Relaxed point defects in NaB13C2 (Imma)

Each is one defect in a periodic cell, named by the atoms that it adds and removes. Nearby atoms may have rearranged, and its site needn't be the most stable one. Unless it was free, the lattice is the bulk crystal's, which may come from another functional.

C in place of one Na atom (B104C17Na7, charge +1), relaxed in r2SCAN:
128
Lattice="-5.6602 0 -8.0704 -5.6602 0 8.0704 0 10.9167 0" pbc="T T T"
B -5.662 9.084 -8.021
B -5.657 7.252 -7.912
B -5.661 0.812 -6.76
B -6.561 6.167 -6.708
B -4.753 6.166 -6.709
B -5.656 4.608 -6.566
Na -5.657 8.244 -5.346
C -5.661 1.315 -5.223
B -7.557 6.196 -5.242
B -3.756 6.193 -5.239
B -5.659 2.724 -5.076
C -5.657 4.143 -4.99
B -7.057 0.798 -4.573
B -4.265 0.797 -4.573
B -7.033 4.689 -4.361
B -4.279 4.686 -4.359
B -8.487 1.832 -4.001
B -2.833 1.83 -4
B -8.484 3.663 -3.874
B -2.831 3.66 -3.874
B -7.071 10.141 -3.768
B -4.253 10.14 -3.767
B -7.044 6.27 -3.54
B -4.271 6.265 -3.536
C -5.663 9.573 -3.2
B -7.584 0.698 -2.892
B -3.742 0.697 -2.89
B -5.66 8.206 -2.872
C -5.656 6.772 -2.832
B -8.508 10.109 -2.754
B -2.816 10.107 -2.753
B -3.718 4.746 -2.688
B -1.923 4.748 -2.662
B -9.391 4.752 -2.66
B -7.597 4.753 -2.696
B -8.481 6.304 -2.538
B -2.833 6.299 -2.538
B -5.662 9.971 -1.566
B -6.579 0.588 -1.492
B -4.747 0.593 -1.494
Na -8.426 2.619 -1.383
Na -2.892 2.62 -1.383
B -5.659 6.169 -1.365
B -6.58 4.624 -1.256
B -4.729 4.638 -1.244
B -10.402 4.723 -1.213
B -0.91 4.722 -1.211
B -8.492 8.141 -1.201
B -2.826 8.143 -1.201
C -8.519 9.558 -1.229
C -2.806 9.561 -1.227
C -5.692 3.197 -0.857
C -8.47 6.745 -0.938
C -2.842 6.747 -0.941
B -7.106 10.056 -0.565
B -4.219 10.061 -0.564
B -5.669 1.634 -0.475
B -9.891 10.108 -0.533
B -1.433 10.11 -0.532
B -9.885 6.213 -0.331
B -7.108 6.213 -0.304
B -4.207 6.219 -0.306
B -1.428 6.214 -0.331
B -5.662 9.043 0.001
B -5.66 7.246 0.136
B -7.097 0.727 0.233
B -4.231 0.731 0.234
B -9.891 0.765 0.286
B -1.433 0.767 0.286
B -5.639 3.925 0.348
B -9.889 4.644 0.491
B -1.423 4.645 0.492
B -7.158 4.79 0.641
B -4.148 4.796 0.638
C -8.475 1.307 0.874
C -2.852 1.31 0.873
B -8.482 2.695 1.141
B -2.836 2.697 1.141
B -6.574 10.174 1.145
B -4.752 10.174 1.143
B -5.663 0.793 1.238
C -8.49 4.128 1.19
C -2.819 4.13 1.192
B -10.409 10.193 1.171
B -0.917 10.194 1.172
Na -8.568 8.181 1.267
Na -2.753 8.183 1.266
B -6.571 6.281 1.424
B -4.741 6.282 1.423
B -5.654 4.812 1.683
B -8.485 0.838 2.488
B -2.838 0.84 2.487
B -9.391 10.207 2.62
B -7.572 10.206 2.614
B -3.749 10.207 2.615
B -1.931 10.21 2.619
B -8.495 4.672 2.715
B -2.818 4.674 2.715
C -5.662 1.35 2.775
Na -5.655 8.31 2.759
B -5.658 2.766 2.861
B -7.595 6.228 2.855
B -3.717 6.233 2.857
C -5.655 4.17 3.146
B -7.053 0.81 3.484
B -4.27 0.812 3.484
B -7.069 4.705 3.731
B -4.245 4.707 3.733
B -8.481 9.124 3.823
B -2.842 9.126 3.822
B -8.503 7.308 3.963
B -2.813 7.312 3.962
B -7.047 10.153 4.315
B -4.277 10.154 4.315
B -7.056 6.28 4.543
B -4.258 6.283 4.543
C -5.662 9.609 4.948
B -7.572 0.723 5.195
B -3.753 0.724 5.196
C -5.658 6.795 5.207
B -5.66 8.22 5.201
Na -5.661 2.765 5.334
B -5.662 10.08 6.539
B -6.569 0.708 6.666
B -4.752 0.706 6.664
B -5.657 6.252 6.728
B -5.66 1.793 7.87
B -5.658 3.614 7.989

C in place of one Na atom (B104C17Na7, charge -1), loosely relaxed in r2SCAN:
128
Lattice="-5.6602 0 -8.0704 -5.6602 0 8.0704 0 10.9167 0" pbc="T T T"
B -5.681 7.29 -7.996
B -5.697 9.118 -7.916
B -5.653 4.633 -6.672
B -6.598 10.209 -6.71
B -4.795 10.172 -6.73
B -5.688 0.851 -6.536
Na -5.75 8.167 -5.315
B -3.793 10.057 -5.26
B -7.609 10.209 -5.254
C -5.587 4.148 -5.133
C -5.639 1.299 -4.963
B -5.093 2.726 -4.819
B -4.318 4.933 -4.588
B -7.012 4.615 -4.511
B -4.396 0.5 -4.374
B -7.055 0.819 -4.383
C -3.573 2.732 -4.198
B -8.51 1.812 -3.877
B -8.486 3.623 -3.948
B -3.002 1.436 -3.787
B -7.057 6.204 -3.685
B -4.263 6.354 -3.689
B -7.1 10.145 -3.558
B -4.309 9.93 -3.539
C -5.68 6.774 -3.051
C -5.757 9.558 -2.857
B -7.57 4.719 -2.809
B -3.762 4.833 -2.837
B -5.753 8.155 -2.831
B -3.843 0.506 -2.663
B -1.968 0.617 -2.66
B -9.431 0.728 -2.682
B -7.611 0.726 -2.69
B -8.486 6.25 -2.681
B -2.808 6.321 -2.68
B -8.528 10.104 -2.563
B -2.864 9.977 -2.529
B -5.664 6.286 -1.48
Na -3.05 2.724 -1.385
B -6.568 4.734 -1.36
B -4.76 4.75 -1.377
Na -8.338 2.765 -1.299
B -5.718 10.108 -1.339
B -10.44 0.733 -1.217
B -6.619 0.734 -1.23
B -4.807 0.697 -1.233
B -0.955 0.722 -1.206
B -8.511 8.207 -1.189
C -8.488 6.788 -1.144
C -2.82 6.783 -1.138
B -2.844 8.2 -1.129
C -8.534 9.608 -0.985
C -2.869 9.588 -0.913
B -1.436 6.249 -0.468
B -9.888 6.263 -0.475
B -7.093 6.257 -0.48
B -4.223 6.257 -0.483
B -9.925 10.147 -0.348
B -7.141 10.147 -0.341
B -4.277 10.141 -0.331
B -1.467 10.15 -0.326
B -5.667 3.656 -0.177
B -5.694 1.828 -0.099
B -5.658 7.291 0.078
B -5.694 9.114 0.168
B -7.089 4.691 0.345
B -4.222 4.686 0.337
B -9.896 4.697 0.361
B -1.428 4.682 0.361
B -9.932 0.796 0.496
B -7.138 0.8 0.487
B -4.267 0.796 0.473
B -1.46 0.806 0.497
C -2.83 4.147 0.975
C -8.493 4.175 1.012
C -2.873 1.323 1.134
C -8.537 1.324 1.185
B -2.829 2.742 1.152
B -8.543 2.758 1.226
B -10.423 6.232 1.214
B -6.553 6.219 1.212
B -4.738 6.189 1.221
B -0.914 6.181 1.234
Na -8.496 8.245 1.222
B -5.658 4.663 1.342
Na -2.838 8.218 1.315
B -6.605 10.189 1.355
B -4.792 10.205 1.356
B -5.706 0.831 1.481
B -8.506 4.867 2.487
B -2.819 4.615 2.566
B -8.566 0.684 2.689
B -2.86 0.819 2.684
B -3.732 6.165 2.692
B -1.916 6.157 2.696
B -7.551 6.291 2.66
B -9.393 6.364 2.66
Na -5.611 8.171 2.756
B -7.596 10.131 2.821
B -3.778 10.202 2.813
B -5.728 2.722 2.882
C -5.68 4.148 2.886
C -5.739 1.314 3.076
B -7.034 4.782 3.526
B -4.263 4.653 3.564
B -7.104 0.692 3.714
B -4.302 0.787 3.692
B -8.46 7.322 3.871
B -2.835 7.251 3.878
B -8.517 4.011 3.954
B -8.494 9.031 3.977
B -2.862 9.1 3.951
B -4.257 6.221 4.389
B -7.034 6.299 4.384
B -7.083 10.058 4.532
B -4.3 10.132 4.514
C -5.632 6.781 5.027
B -7.564 4.801 5.236
B -5.638 8.176 5.226
C -5.679 9.589 5.191
B -3.738 4.725 5.269
Na -5.634 2.698 5.358
B -5.658 6.284 6.596
B -6.568 4.745 6.725
B -4.746 4.741 6.732
B -5.696 10.12 6.723
B -5.667 3.658 7.929
B -5.69 1.831 8.006

C in place of one Na atom (B104C17Na7, charge -3), loosely relaxed in r2SCAN:
128
Lattice="-5.6602 0 -8.0704 -5.6602 0 8.0704 0 10.9167 0" pbc="T T T"
B -5.644 9.095 -7.988
B -5.663 7.241 -7.892
B -5.643 0.871 -6.698
B -6.569 6.147 -6.695
B -4.773 6.137 -6.695
B -5.674 4.535 -6.503
Na -5.661 8.215 -5.291
C -5.664 1.309 -5.177
B -7.583 6.208 -5.239
B -3.765 6.164 -5.235
C -5.708 4.078 -4.929
B -7.041 0.733 -4.648
B -4.292 0.776 -4.51
B -5.861 2.615 -4.39
B -7.052 4.729 -4.357
B -4.323 4.657 -4.347
B -2.836 1.804 -3.95
B -2.849 3.645 -3.862
B -8.526 3.704 -3.894
B -4.244 10.137 -3.685
B -7.049 10.181 -3.726
B -4.281 6.248 -3.532
B -7.069 6.295 -3.529
C -5.671 9.627 -3.109
B -7.536 0.855 -2.998
C -6.341 2.234 -2.918
B -3.695 0.682 -2.805
C -5.661 6.812 -2.843
B -5.645 8.251 -2.808
B -3.758 4.737 -2.668
B -1.935 4.731 -2.672
B -9.41 4.765 -2.677
B -7.594 4.774 -2.675
B -2.797 10.086 -2.688
B -8.432 10.217 -2.683
B -8.509 6.325 -2.542
B -2.84 6.274 -2.544
B -6.197 1.43 -1.763
B -5.656 10.013 -1.459
B -4.681 0.647 -1.37
Na -8.365 2.726 -1.325
Na -3.048 2.672 -1.335
B -5.67 6.241 -1.333
B -10.416 4.727 -1.21
B -6.58 4.725 -1.223
B -4.764 4.714 -1.219
B -0.922 4.718 -1.204
B -8.485 8.194 -1.177
B -2.817 8.152 -1.159
C -8.484 9.617 -1.197
C -2.787 9.569 -1.143
C -2.841 6.752 -0.956
C -8.496 6.787 -0.938
B -9.866 10.132 -0.488
B -7.065 10.055 -0.478
B -4.224 10.064 -0.488
B -1.408 10.121 -0.486
B -9.894 6.215 -0.322
B -7.098 6.215 -0.329
B -4.24 6.208 -0.332
B -1.439 6.209 -0.321
B -5.654 1.804 -0.162
B -5.644 3.624 -0.058
B -5.664 9.024 0.092
B -5.661 7.231 0.189
B -7.089 0.724 0.284
B -4.225 0.734 0.316
B -9.878 0.783 0.344
B -1.416 0.776 0.335
B -9.908 4.634 0.507
B -7.101 4.64 0.483
B -1.432 4.635 0.51
B -4.232 4.654 0.495
C -2.834 1.302 0.923
C -8.466 1.294 0.963
B -8.5 2.689 1.175
B -2.823 2.697 1.166
C -8.5 4.114 1.16
C -2.842 4.124 1.176
B -6.581 10.15 1.209
B -4.754 10.149 1.217
B -10.402 10.202 1.22
B -0.897 10.197 1.208
B -5.683 0.769 1.299
Na -8.49 8.143 1.287
Na -2.841 8.152 1.288
B -6.58 6.155 1.365
B -4.765 6.172 1.363
B -5.665 4.621 1.489
B -2.848 0.837 2.502
B -8.492 0.814 2.555
B -1.939 10.184 2.642
B -8.518 4.638 2.704
B -2.841 4.693 2.697
B -9.389 10.192 2.688
B -7.57 10.185 2.681
B -3.75 10.203 2.669
C -5.685 1.322 2.834
B -5.668 2.745 2.846
B -7.593 6.168 2.823
B -3.759 6.22 2.821
Na -5.661 8.215 2.752
C -5.666 4.145 3.08
B -7.053 0.785 3.543
B -4.289 0.81 3.503
B -7.074 4.677 3.702
B -4.281 4.728 3.696
B -8.477 9.098 3.876
B -2.828 9.156 3.874
B -2.908 1.87 4.017
B -8.497 7.27 3.96
B -2.851 7.33 3.961
B -7.032 10.13 4.371
B -4.235 10.196 4.378
B -7.069 6.248 4.526
B -4.282 6.291 4.525
C -5.614 9.618 5.006
B -7.552 0.711 5.245
B -3.73 0.802 5.219
C -5.689 6.798 5.202
B -5.64 8.219 5.217
Na -5.675 2.773 5.326
B -5.635 10.102 6.585
B -6.552 0.719 6.714
B -4.733 0.738 6.71
B -5.67 6.251 6.736
B -5.652 1.806 7.905
B -5.666 3.617 8.004

C in place of one Na atom (B104C17Na7, charge -5), loosely relaxed in r2SCAN:
128
Lattice="-5.6602 0 -8.0704 -5.6602 0 8.0704 0 10.9167 0" pbc="T T T"
B -5.704 7.297 -7.977
B -5.63 9.122 -7.909
B -4.815 6.213 -6.84
B -5.758 4.652 -6.694
B -6.515 10.23 -6.72
B -5.587 0.879 -6.563
B -3.833 6.312 -5.358
B -3.706 10.118 -5.266
B -7.536 10.251 -5.267
C -5.892 4.213 -5.188
Na -5.693 8.243 -5.092
C -5.524 1.404 -4.997
B -5.219 2.895 -4.824
B -4.631 4.953 -4.604
B -7.195 4.67 -4.501
B -4.211 0.69 -4.388
B -6.975 0.886 -4.406
C -3.907 3.65 -4.252
B -8.486 1.863 -3.907
B -4.401 6.411 -3.658
B -7.142 6.215 -3.636
B -4.27 10.015 -3.558
B -7.007 10.22 -3.567
C -5.801 6.828 -2.976
C -5.692 9.56 -2.906
B -7.666 4.705 -2.787
B -3.887 4.658 -2.848
B -3.68 0.62 -2.708
B -9.373 0.772 -2.719
B -7.547 0.801 -2.716
B -2.937 6.181 -2.687
B -8.564 6.248 -2.63
B -2.792 9.984 -2.574
B -8.451 10.176 -2.569
B -6.348 8.205 -2.517
B -5.746 6.226 -1.482
B -7.898 8.206 -1.516
B -5.64 10.136 -1.413
B -4.709 0.719 -1.265
B -6.532 0.768 -1.253
Na -2.94 2.675 -1.3
B -6.654 4.681 -1.317
B -4.851 4.684 -1.35
B -0.94 4.743 -1.318
B -10.356 0.737 -1.229
C -2.914 6.738 -1.164
B -2.862 8.166 -1.176
Na -8.469 2.723 -1.067
C -8.511 6.822 -1.129
C -8.424 9.589 -1.064
C -2.777 9.56 -0.951
B -7.178 6.207 -0.466
B -4.311 6.217 -0.474
B -9.891 6.298 -0.454
B -1.498 6.257 -0.465
B -9.799 10.109 -0.376
B -4.206 10.127 -0.378
B -7.072 10.162 -0.41
B -1.381 10.141 -0.347
B -5.637 1.805 -0.093
B -5.709 3.63 -0.135
B -5.703 7.256 0.081
B -5.638 9.104 0.119
B -4.204 0.785 0.447
B -9.913 4.633 0.419
B -7.18 4.677 0.418
B -4.305 4.665 0.365
B -1.503 4.696 0.364
B -9.804 0.826 0.484
B -7.067 0.756 0.468
B -1.378 0.801 0.468
C -2.902 4.153 1.011
Na -8.556 8.191 1.025
C -2.794 1.332 1.084
C -8.531 4.083 1.107
C -8.417 1.314 1.161
B -2.84 2.745 1.167
B -6.648 6.183 1.242
B -4.823 6.182 1.241
B -0.988 6.21 1.243
Na -2.825 8.243 1.31
B -6.533 10.142 1.296
B -10.364 10.197 1.33
B -4.721 10.186 1.318
B -5.733 4.656 1.401
B -5.64 0.784 1.469
B -7.91 2.709 1.549
B -6.325 2.713 2.577
B -8.633 4.612 2.611
B -2.943 4.654 2.585
B -8.427 0.689 2.658
B -2.794 0.859 2.661
B -7.681 6.157 2.724
B -3.834 6.184 2.718
B -2.019 6.194 2.723
Na -5.664 8.159 2.746
B -7.534 10.069 2.78
B -3.712 10.239 2.789
C -5.742 4.108 2.916
C -5.7 1.333 2.986
B -6.967 0.607 3.643
B -4.278 0.864 3.636
B -4.378 4.624 3.577
B -7.055 4.697 3.58
B -8.566 7.261 3.902
B -2.903 7.272 3.899
B -2.82 9.163 3.937
B -8.459 9.01 3.955
B -2.911 3.649 4.125
B -8.302 1.584 4.238
B -8.174 3.331 4.237
B -7.124 6.204 4.423
B -4.337 6.226 4.416
B -7.002 9.991 4.491
B -4.219 10.183 4.486
Na -5.605 2.686 5.122
C -5.749 6.764 5.053
B -5.624 8.161 5.223
C -5.56 9.569 5.172
B -7.573 4.706 5.283
B -3.813 4.72 5.291
B -7.501 0.57 5.372
B -5.698 6.286 6.632
B -5.591 10.105 6.716
B -6.515 0.699 6.831
B -4.784 4.742 6.773
B -5.703 3.657 7.933
B -5.634 1.828 7.983

C in place of one Na atom (B104C17Na7, charge -2, atomic moments summing to 0.8 μB), loosely relaxed in r2SCAN:
128
Lattice="-5.6602 0 -8.0704 -5.6602 0 8.0704 0 10.9167 0" pbc="T T T"
B -5.692 7.273 -7.955
B -5.69 9.106 -7.957
B -4.782 6.22 -6.787
B -4.778 10.159 -6.791
B -5.66 0.831 -6.607
B -5.665 4.632 -6.602
B -7.596 6.163 -5.307
B -3.768 6.335 -5.319
Na -5.743 8.189 -5.308
B -3.765 10.044 -5.322
C -5.638 1.303 -5.052
B -5.089 2.731 -4.982
C -5.64 4.159 -5.048
C -3.464 2.731 -4.849
B -4.356 0.564 -4.468
B -4.361 4.9 -4.466
B -7.041 0.837 -4.444
B -7.043 4.626 -4.438
B -2.917 1.493 -4.016
B -2.922 3.968 -4.014
B -8.504 1.828 -3.908
B -8.505 3.634 -3.903
B -7.083 6.215 -3.613
B -4.283 6.372 -3.598
B -4.28 10.009 -3.602
B -7.08 10.165 -3.618
C -5.71 9.59 -2.957
C -5.715 6.791 -2.95
B -3.785 0.623 -2.766
B -1.951 0.688 -2.766
B -3.789 4.838 -2.764
B -1.953 4.774 -2.763
B -5.744 8.191 -2.835
B -7.593 0.748 -2.742
B -7.597 4.716 -2.737
B -8.511 6.258 -2.615
B -2.845 6.322 -2.602
B -8.507 10.122 -2.619
B -2.842 10.056 -2.606
Na -3.055 2.73 -1.366
B -5.689 6.268 -1.407
B -5.686 10.109 -1.411
B -10.419 0.732 -1.269
B -6.593 0.738 -1.291
B -4.781 0.717 -1.309
B -0.928 0.731 -1.279
B -10.422 4.73 -1.265
B -6.594 4.724 -1.287
B -4.782 4.745 -1.306
B -0.932 4.731 -1.276
B -8.509 8.189 -1.184
C -8.512 6.778 -1.058
B -2.841 8.188 -1.135
C -8.509 9.601 -1.064
Na -8.395 2.731 -1.037
C -2.845 6.78 -1.032
C -2.841 9.598 -1.039
B -9.908 6.241 -0.402
B -7.113 6.237 -0.406
B -4.248 6.241 -0.41
B -1.454 6.232 -0.399
B -9.905 10.137 -0.406
B -7.111 10.141 -0.41
B -4.245 10.137 -0.414
B -1.451 10.147 -0.402
B -5.683 1.817 -0.133
B -5.682 3.645 -0.13
B -5.67 7.276 0.116
B -5.668 9.102 0.114
B -9.88 0.791 0.444
B -7.135 0.801 0.422
B -4.246 0.787 0.404
B -1.439 0.797 0.428
B -9.886 4.671 0.449
B -7.136 4.661 0.425
B -4.248 4.675 0.408
B -1.442 4.666 0.432
C -8.497 1.307 1.12
C -2.85 1.318 1.056
C -2.853 4.143 1.062
C -8.5 4.159 1.121
B -2.831 2.73 1.156
Na -8.495 8.188 1.223
B -6.576 6.213 1.282
B -4.765 6.183 1.287
B -0.929 6.175 1.299
Na -2.835 8.189 1.304
B -6.575 10.166 1.278
B -4.763 10.196 1.283
B -0.925 10.204 1.296
B -5.686 0.81 1.405
B -5.687 4.652 1.409
B -8.648 2.733 1.692
B -8.503 0.583 2.539
B -8.506 4.879 2.542
B -2.843 0.83 2.628
B -2.844 4.631 2.632
B -7.566 10.064 2.749
B -3.758 6.171 2.757
B -7.567 6.314 2.753
Na -5.614 8.189 2.757
B -3.757 10.206 2.753
B -1.934 10.216 2.759
B -5.74 2.731 2.875
C -5.711 1.31 2.973
C -5.714 4.152 2.978
B -7.078 0.673 3.593
B -4.287 0.798 3.627
B -4.289 4.663 3.632
B -7.08 4.79 3.597
B -2.852 7.263 3.922
B -8.478 9.053 3.949
B -2.849 9.116 3.921
B -8.48 7.327 3.951
B -4.282 6.232 4.458
B -7.06 6.299 4.46
B -7.058 10.08 4.457
B -4.279 10.147 4.455
C -5.661 6.782 5.118
C -5.659 9.598 5.114
B -5.646 8.19 5.229
B -3.754 0.739 5.334
Na -5.611 2.73 5.347
B -3.757 4.723 5.338
B -5.678 6.263 6.665
B -5.675 10.116 6.662
B -5.668 1.817 7.973
B -5.672 3.645 7.976

C in place of one Na atom (B104C17Na7, charge -4, atomic moments summing to 0.7 μB), loosely relaxed in r2SCAN:
128
Lattice="-5.6602 0 -8.0704 -5.6602 0 8.0704 0 10.9167 0" pbc="T T T"
B -5.702 7.299 -7.977
B -5.628 9.123 -7.907
B -4.812 6.21 -6.842
B -5.752 4.651 -6.698
B -6.513 10.231 -6.722
B -5.588 0.884 -6.566
B -3.831 6.316 -5.363
B -3.708 10.118 -5.269
B -7.543 10.249 -5.28
C -5.893 4.218 -5.189
Na -5.696 8.241 -5.123
C -5.527 1.4 -4.995
B -5.217 2.897 -4.837
B -4.633 4.96 -4.607
B -7.186 4.684 -4.504
B -4.213 0.689 -4.388
B -6.971 0.878 -4.413
C -3.913 3.654 -4.248
B -8.474 1.861 -3.902
B -8.554 3.654 -3.94
B -7.151 6.254 -3.65
B -4.395 6.417 -3.661
B -4.266 10.019 -3.559
B -7.027 10.187 -3.591
C -5.788 6.848 -2.973
C -5.689 9.555 -2.915
B -7.654 4.728 -2.786
B -3.887 4.664 -2.849
B -3.682 0.614 -2.704
B -9.372 0.768 -2.717
B -7.541 0.779 -2.718
B -2.933 6.183 -2.685
B -8.567 6.258 -2.632
B -2.791 9.982 -2.568
B -8.461 10.166 -2.572
B -6.409 8.218 -2.46
B -5.736 6.249 -1.461
B -7.94 8.207 -1.503
B -4.846 4.693 -1.351
B -5.632 10.1 -1.386
B -6.53 0.743 -1.261
B -4.706 0.701 -1.267
Na -2.936 2.675 -1.297
B -6.647 4.699 -1.322
B -0.936 4.742 -1.32
B -10.356 0.736 -1.229
C -2.908 6.737 -1.164
B -2.851 8.164 -1.177
Na -8.463 2.726 -1.073
C -8.514 6.817 -1.124
C -8.434 9.592 -1.06
C -2.774 9.558 -0.948
B -7.176 6.213 -0.459
B -4.3 6.221 -0.467
B -9.891 6.296 -0.452
B -1.493 6.256 -0.466
B -9.803 10.113 -0.373
B -4.198 10.118 -0.369
B -7.077 10.151 -0.401
B -1.379 10.141 -0.345
B -5.706 3.63 -0.151
B -5.635 1.798 -0.109
B -5.7 7.257 0.098
B -5.638 9.094 0.138
B -4.2 0.782 0.444
B -9.908 4.632 0.415
B -7.177 4.677 0.414
B -4.296 4.663 0.363
B -1.498 4.694 0.361
B -9.806 0.832 0.48
B -7.067 0.754 0.464
B -1.379 0.803 0.466
C -2.895 4.154 1.013
Na -8.563 8.191 1.027
C -2.795 1.332 1.083
C -8.527 4.085 1.105
C -8.417 1.309 1.159
B -2.835 2.746 1.169
B -6.645 6.175 1.248
B -4.818 6.177 1.245
B -0.984 6.21 1.241
Na -2.826 8.244 1.303
B -6.535 10.147 1.303
B -10.364 10.205 1.328
B -4.721 10.187 1.322
B -5.725 4.647 1.391
B -5.637 0.792 1.458
B -7.928 2.707 1.547
B -6.341 2.718 2.558
B -8.636 4.608 2.612
B -2.937 4.659 2.582
B -8.43 0.692 2.66
B -2.796 0.86 2.659
B -7.678 6.149 2.722
B -3.832 6.182 2.716
B -2.018 6.203 2.713
Na -5.67 8.152 2.748
B -7.536 10.072 2.781
B -3.717 10.244 2.787
C -5.732 4.109 2.914
C -5.702 1.33 2.988
B -4.281 0.866 3.637
B -4.371 4.625 3.578
B -7.057 4.684 3.588
B -6.975 0.614 3.653
B -8.559 7.261 3.898
B -2.914 7.282 3.89
B -2.836 9.157 3.928
B -8.457 9.007 3.956
B -8.311 1.586 4.244
B -8.18 3.331 4.24
B -7.12 6.2 4.425
B -4.34 6.225 4.415
B -7.002 9.992 4.497
B -4.228 10.183 4.486
Na -5.607 2.684 5.14
C -5.747 6.761 5.051
B -5.626 8.158 5.226
C -5.566 9.568 5.174
B -7.575 4.706 5.287
B -3.807 4.724 5.292
B -7.503 0.569 5.376
B -5.695 6.287 6.632
B -5.592 10.104 6.718
B -6.516 0.698 6.831
B -4.779 4.744 6.772
B -5.698 3.656 7.93
B -5.635 1.83 7.98

C in place of one Na atom (B104C17Na7, charge -6, atomic moments summing to 0.6 μB), loosely relaxed in r2SCAN:
128
Lattice="-5.6602 0 -8.0704 -5.6602 0 8.0704 0 10.9167 0" pbc="T T T"
B -5.699 7.294 -7.978
B -5.629 9.121 -7.908
B -4.807 6.206 -6.842
B -5.748 4.646 -6.691
B -6.514 10.229 -6.719
B -5.588 0.882 -6.559
B -3.822 6.287 -5.367
B -3.707 10.113 -5.264
B -7.541 10.252 -5.266
C -5.879 4.214 -5.186
Na -5.668 8.23 -5.07
C -5.53 1.393 -4.999
B -5.198 2.894 -4.809
B -4.614 4.963 -4.599
B -7.182 4.671 -4.502
B -4.215 0.686 -4.387
B -6.973 0.885 -4.406
C -3.935 3.608 -4.21
B -8.486 1.863 -3.905
B -7.139 6.217 -3.634
B -4.405 6.381 -3.641
B -4.271 10.013 -3.554
B -7.011 10.22 -3.567
C -5.808 6.837 -2.967
B -3.922 4.665 -2.867
C -5.697 9.567 -2.9
B -7.664 4.706 -2.788
B -3.679 0.624 -2.711
B -9.377 0.774 -2.718
B -7.551 0.801 -2.715
B -2.926 6.191 -2.69
B -8.565 6.246 -2.637
B -2.794 9.987 -2.574
B -8.455 10.176 -2.571
B -6.34 8.209 -2.503
B -5.747 6.234 -1.477
B -7.913 8.208 -1.523
B -4.855 4.694 -1.354
B -5.639 10.139 -1.409
B -4.707 0.72 -1.265
B -6.532 0.77 -1.252
Na -2.961 2.705 -1.338
B -6.654 4.688 -1.315
B -0.943 4.748 -1.324
B -10.359 0.736 -1.229
C -2.911 6.74 -1.154
B -2.852 8.163 -1.179
Na -8.47 2.729 -1.061
C -8.51 6.82 -1.135
C -8.423 9.594 -1.064
C -2.776 9.561 -0.957
B -7.176 6.212 -0.462
B -4.304 6.22 -0.476
B -9.891 6.299 -0.456
B -1.493 6.257 -0.463
B -9.801 10.108 -0.375
B -4.204 10.128 -0.377
B -7.071 10.164 -0.407
B -1.382 10.141 -0.346
B -5.637 1.81 -0.094
B -5.708 3.639 -0.137
B -5.701 7.26 0.083
B -5.637 9.105 0.12
B -4.204 0.789 0.447
B -9.906 4.629 0.415
B -7.178 4.683 0.421
B -4.302 4.671 0.358
B -1.493 4.693 0.361
B -9.805 0.829 0.482
B -7.067 0.759 0.469
B -1.378 0.802 0.468
C -2.898 4.155 1.005
Na -8.56 8.183 1.028
C -2.793 1.333 1.088
C -8.524 4.083 1.109
C -8.417 1.309 1.163
B -2.837 2.749 1.159
B -6.642 6.189 1.246
B -4.817 6.186 1.236
B -0.977 6.205 1.244
Na -2.822 8.239 1.304
B -6.533 10.145 1.298
B -10.365 10.199 1.33
B -4.722 10.188 1.319
B -5.725 4.666 1.395
B -5.64 0.789 1.471
B -7.911 2.707 1.56
B -6.342 2.721 2.576
B -8.642 4.607 2.626
B -2.935 4.654 2.583
B -8.431 0.688 2.662
B -2.797 0.861 2.665
B -7.663 6.176 2.729
B -3.828 6.182 2.714
B -2.012 6.193 2.723
Na -5.682 8.142 2.745
B -7.537 10.065 2.781
B -3.716 10.243 2.791
C -5.738 4.116 2.894
C -5.711 1.33 2.989
B -6.97 0.599 3.645
B -4.287 0.87 3.639
B -4.379 4.621 3.568
B -7.074 4.674 3.568
B -8.554 7.251 3.908
B -2.902 7.27 3.897
B -2.825 9.161 3.936
B -8.461 9.003 3.959
B -2.907 3.651 4.122
B -8.296 1.594 4.23
B -8.144 3.343 4.221
B -7.13 6.204 4.418
B -4.339 6.222 4.411
B -7.007 9.986 4.493
B -4.226 10.183 4.487
C -5.746 6.759 5.047
Na -5.635 2.709 5.111
B -5.628 8.154 5.223
C -5.564 9.564 5.176
B -7.592 4.682 5.294
B -3.814 4.719 5.285
B -7.504 0.571 5.369
B -5.698 6.286 6.63
B -5.593 10.104 6.718
B -6.517 0.698 6.83
B -4.783 4.743 6.771
B -5.701 3.659 7.93
B -5.636 1.828 7.981
